Relaxed structures: Fm-3m Th(111) on Fm-3m ThSe(100)

5 cells of Th(111) on 3 of ThSe(100), with [1-21] along [001]; the film is strained by +0.1% and −3.6% in the plane and +1.1% along its normal. The learned potential PET-MAD placed the film on the substrate, for up to three pairs of terminations. DFT then relaxed up to 6 Å on each side of the interface, with the rest of the substrate held and the rest of the film rigid, and the same atoms of each slab alone.

The interface (Se12Th32), relaxed in r2SCAN+rVV10:
44
Lattice="4.1905 4.1905 0 -8.3811 4.1905 0 0 0 34.56" pbc="T T F"
Se -4.171 4.12 6.866
Se 0.02 4.12 6.866
Se -4.171 8.31 6.866
Th -2.075 2.022 7.473
Th -6.266 6.213 7.473
Th -2.075 6.213 7.473
Th -4.18 4.158 9.961
Th 0.011 4.158 9.961
Th -4.18 8.348 9.961
Se -2.083 2.063 10.327
Se -6.274 6.253 10.327
Se -2.083 6.253 10.327
Se -4.181 4.167 12.935
Se 0.01 4.162 12.938
Se -4.21 8.327 12.928
Th -2.086 2.063 13.346
Th -6.304 6.233 13.362
Th -2.089 6.263 13.352
Th -4.185 4.167 15.938
Th -0.006 4.168 15.943
Th -4.208 8.346 15.931
Se -2.086 2.083 16.384
Se -2.087 6.273 16.39
Se -6.322 6.223 16.46
Th -0.038 2.239 19.017
Th -6.044 4.065 19.006
Th -2.617 4.849 19.141
Th 0.772 5.674 19.146
Th -5.113 7.326 19.184
Th -2.019 2.892 21.992
Th 1.308 3.742 21.998
Th -7.875 4.597 22.009
Th -4.548 5.404 21.997
Th -1.203 6.265 21.973
Th -1.44 1.001 24.863
Th -3.955 3.515 24.863
Th -0.602 4.353 24.863
Th -6.469 6.03 24.863
Th -3.116 6.868 24.863
Th -3.14 1.819 27.681
Th 0.213 2.657 27.681
Th -5.654 4.334 27.681
Th -2.301 5.172 27.681
Th -4.816 7.686 27.681

The strained slab of Fm-3m Th(111) alone (Th20), relaxed in r2SCAN+rVV10:
20
Lattice="4.1905 4.1905 0 -8.3811 4.1905 0 0 0 21.6" pbc="T T F"
Th -2.801 2.088 6.58
Th 0.55 2.928 6.579
Th -5.316 4.603 6.58
Th -1.963 5.441 6.579
Th -4.478 7.955 6.579
Th -4.762 2.691 9.4
Th -1.409 3.529 9.4
Th 1.944 4.367 9.4
Th -7.276 5.206 9.4
Th -3.923 6.044 9.399
Th -0.817 1.573 12.24
Th -3.332 4.087 12.24
Th 0.021 4.925 12.24
Th -5.846 6.601 12.24
Th -2.494 7.439 12.24
Th -2.517 2.391 15.058
Th 0.836 3.229 15.058
Th -5.031 4.905 15.058
Th -1.678 5.743 15.058
Th -4.193 8.258 15.058
